Relaxed structures from a DFT study of the intrinsic stacking fault on (111) in Ir (Fm-3m)

They can include metastable forms and reference structures, such as a clean host or a free molecule. Learned potentials proposed many of the starting structures, and made any amorphous part.

The alloy (Ir72), relaxed in r2SCAN:
72
Lattice="8.1569 -4.7094 0 0 9.4188 0 -1.3595 0.7849 13.3221" pbc="T T T"
Ir 5.436 -3.139 1.143
Ir 1.358 -0.784 1.143
Ir 4.077 -0.784 1.143
Ir 6.796 -0.784 1.143
Ir -0.002 1.571 1.143
Ir 2.717 1.571 1.143
Ir 5.436 1.571 1.143
Ir 1.358 3.925 1.143
Ir 4.077 3.925 1.143
Ir 6.796 3.925 1.143
Ir -0.002 6.28 1.143
Ir 2.717 6.28 1.143
Ir 4.079 -2.355 3.358
Ir 6.798 -2.355 3.358
Ir 0.001 0 3.358
Ir 2.72 0 3.358
Ir 5.439 0 3.358
Ir 1.36 2.354 3.358
Ir 4.079 2.354 3.358
Ir 6.798 2.354 3.358
Ir 0.001 4.709 3.358
Ir 2.72 4.709 3.358
Ir 5.439 4.709 3.358
Ir 1.36 7.064 3.358
Ir 6.799 -3.925 5.567
Ir 2.721 -1.571 5.567
Ir 5.44 -1.571 5.567
Ir 1.361 0.784 5.567
Ir 4.08 0.784 5.567
Ir 6.799 0.784 5.567
Ir 0.002 3.139 5.567
Ir 2.721 3.139 5.567
Ir 5.44 3.139 5.567
Ir 1.361 5.493 5.567
Ir 4.08 5.493 5.567
Ir 0.002 7.848 5.567
Ir 5.436 -3.139 7.793
Ir 1.358 -0.784 7.793
Ir 4.077 -0.784 7.793
Ir 6.796 -0.784 7.793
Ir -0.002 1.571 7.793
Ir 2.717 1.571 7.793
Ir 5.436 1.571 7.793
Ir 1.358 3.925 7.793
Ir 4.077 3.925 7.793
Ir 6.796 3.925 7.793
Ir -0.002 6.28 7.793
Ir 2.717 6.28 7.793
Ir 4.078 -2.354 10.003
Ir 6.797 -2.354 10.003
Ir -0.001 0 10.003
Ir 2.718 0 10.003
Ir 5.437 0 10.003
Ir 1.359 2.355 10.003
Ir 4.078 2.355 10.003
Ir 6.797 2.355 10.003
Ir -0.001 4.71 10.003
Ir 2.718 4.71 10.003
Ir 5.437 4.71 10.003
Ir 1.359 7.064 10.003
Ir 6.799 -3.925 12.218
Ir 2.721 -1.571 12.218
Ir 5.44 -1.571 12.218
Ir 1.361 0.784 12.218
Ir 4.08 0.784 12.218
Ir 6.799 0.784 12.218
Ir 0.002 3.139 12.218
Ir 2.721 3.139 12.218
Ir 5.44 3.139 12.218
Ir 1.361 5.493 12.218
Ir 4.08 5.493 12.218
Ir 0.002 7.848 12.218
